Relaxed structures from a DFT study of O on N's site next to a vacancy of N in Si2N2O (Cmc21)

They can include metastable forms, forms that only their symmetry keeps from distorting, and reference structures, such as a clean host or a free molecule. Many lattices were held, and may come from another functional. Learned potentials proposed many of the starting structures, and made any amorphous part.

A supercell with the defect (62 N, 33 O and 64 Si atoms, charge +1, net moment 1 μB), relaxed in HSE06:
159
Lattice="4.4423 8.2515 -9.7118 -4.4423 -8.2515 -9.7118 -13.327 -2.7505 0" pbc="T T T"
N -1.991 -0.693 -18.681
Si -11.754 -3.55 -17
Si -10.442 -0.795 -16.974
Si -7.302 -0.82 -16.988
Si -1.589 -0.843 -17.021
O -13.318 -3.9 -16.864
O -8.879 -1.132 -16.745
N -11.371 -2.057 -16.257
N -1.938 0.668 -16.262
N -6.4 -2.082 -16.249
N -2.487 -2.088 -16.245
N -6.921 0.677 -16.208
Si -10.446 -4.672 -14.595
Si -7.3 -4.688 -14.581
Si -11.736 -1.925 -14.573
Si -6.012 -1.939 -14.581
Si -2.867 -1.924 -14.574
Si -10.453 0.836 -14.553
Si -1.551 0.811 -14.596
Si -7.311 0.819 -14.537
O -8.875 -4.369 -14.354
O 0.019 1.124 -14.354
O -4.442 -1.601 -14.344
O -8.879 1.156 -14.301
N -10.836 -6.171 -13.834
N -11.354 -3.43 -13.824
N -6.38 -3.447 -13.822
N -2.497 -3.427 -13.809
N -10.83 -0.681 -13.813
N -6.944 -0.704 -13.812
N -1.938 -0.685 -13.823
N -2.441 2.07 -13.843
N -6.378 2.055 -13.727
Si -10.448 -6.329 -12.157
Si -7.345 -0.892 -12.155
Si -1.541 -0.846 -12.154
Si -2.775 1.889 -12.178
Si -1.577 4.681 -12.163
Si -7.302 -6.341 -12.15
Si -11.74 -3.6 -12.149
Si -6.01 -3.601 -12.147
Si -2.869 -3.562 -12.138
Si -10.486 -0.847 -12.135
Si -5.896 1.737 -12.106
Si 1.561 4.662 -12.14
O -4.328 1.424 -11.959
O -8.876 -6.668 -11.93
O -13.305 -3.968 -11.937
O -4.436 -3.906 -11.894
O -8.914 -1.185 -11.898
O -0.012 4.355 -11.902
N -11.372 -7.564 -11.387
N -15.26 -7.54 -11.37
N -10.809 -4.827 -11.382
N -6.932 -4.838 -11.388
N -11.407 -2.09 -11.375
N -6.402 -2.1 -11.389
N -2.497 -2.055 -11.387
N -6.953 0.614 -11.388
N -10.863 0.657 -11.381
N -1.849 0.677 -11.402
N -2.491 3.415 -11.435
N 1.939 6.168 -11.384
Si -6.053 3.405 -10.17
Si -2.93 3.575 -9.784
O -4.554 3.895 -9.774
Si -16.215 -10.091 -9.674
Si -14.883 -7.385 -9.702
Si -11.739 -7.413 -9.71
Si -6.045 -7.439 -9.709
Si -10.449 -4.677 -9.703
Si -7.31 -4.676 -9.717
Si -11.766 -1.947 -9.693
Si -6.017 -1.933 -9.72
Si -2.873 -1.907 -9.715
Si -10.499 0.797 -9.708
Si -7.363 0.787 -9.731
Si -1.565 0.836 -9.716
Si -1.616 6.32 -9.723
Si 1.542 6.303 -9.717
O -13.312 -7.086 -9.462
O -8.878 -4.346 -9.47
O -4.449 -1.595 -9.487
O -8.923 1.107 -9.493
O -0.036 6.589 -9.475
O -4.461 -7.146 -9.424
O -0.002 1.146 -9.42
N -6.504 2.139 -9.064
N -11.382 -8.921 -8.952
N -6.946 -6.186 -8.961
N -6.382 -3.437 -8.962
N -6.937 -0.685 -8.962
N -1.958 -0.665 -8.957
N -2.534 2.081 -9.002
N -2.061 4.822 -8.973
N 1.934 4.804 -8.957
N -15.269 -8.898 -8.932
N -10.821 -6.179 -8.933
N -11.376 -3.448 -8.929
N -2.491 -3.41 -8.948
N -10.849 -0.705 -8.936
O -6.941 4.917 -8.936
Si -6.052 1.969 -7.376
Si -10.454 -6.327 -7.256
Si -7.309 -6.328 -7.286
Si -11.751 -3.594 -7.252
Si -6.011 -3.57 -7.289
Si -2.869 -3.563 -7.276
Si -10.465 -0.845 -7.264
Si -7.312 -0.816 -7.289
Si -1.579 -0.82 -7.286
Si -2.891 1.922 -7.319
Si -1.612 4.664 -7.313
Si 1.55 4.657 -7.289
O -4.483 1.624 -7.173
O -0.033 4.354 -7.095
O -8.879 -6.639 -7.021
O -13.333 -3.882 -7.031
O -4.439 -3.895 -7.043
O -8.883 -1.133 -7.036
N -6.95 0.721 -6.578
N -6.381 3.463 -6.578
N -15.266 -7.55 -6.514
N -10.853 -4.84 -6.46
N -6.934 -4.815 -6.539
N -11.344 -2.107 -6.474
N -6.38 -2.054 -6.54
N -2.496 -2.06 -6.522
N -10.87 0.661 -6.519
N -1.972 0.688 -6.533
N -2.514 3.418 -6.547
Si -7.289 -4.675 -4.866
Si -6.009 -1.907 -4.869
Si -10.468 0.83 -4.857
Si -7.315 0.846 -4.89
Si -1.563 0.816 -4.861
Si -10.441 -4.694 -4.791
Si -11.725 -1.946 -4.805
Si -2.868 -1.921 -4.849
O -8.865 -4.391 -4.58
O -4.438 -1.587 -4.611
O 0.019 1.089 -4.602
O -8.891 1.15 -4.644
N -6.383 -3.417 -4.121
N -2.499 -3.431 -4.095
N -10.837 -0.672 -4.073
N -6.939 -0.661 -4.123
N -1.926 -0.693 -4.091
N -2.473 2.063 -4.106
N -11.316 -3.443 -3.971
Si -10.442 -0.785 -2.412
Si -7.309 -0.812 -2.446
Si -1.572 -0.847 -2.416
Si -11.763 -3.527 -2.304
O -8.881 -1.138 -2.183
O -13.313 -3.942 -2.112
N -6.411 -2.071 -1.689
N -1.929 0.671 -1.676
N -11.39 -2.004 -1.617
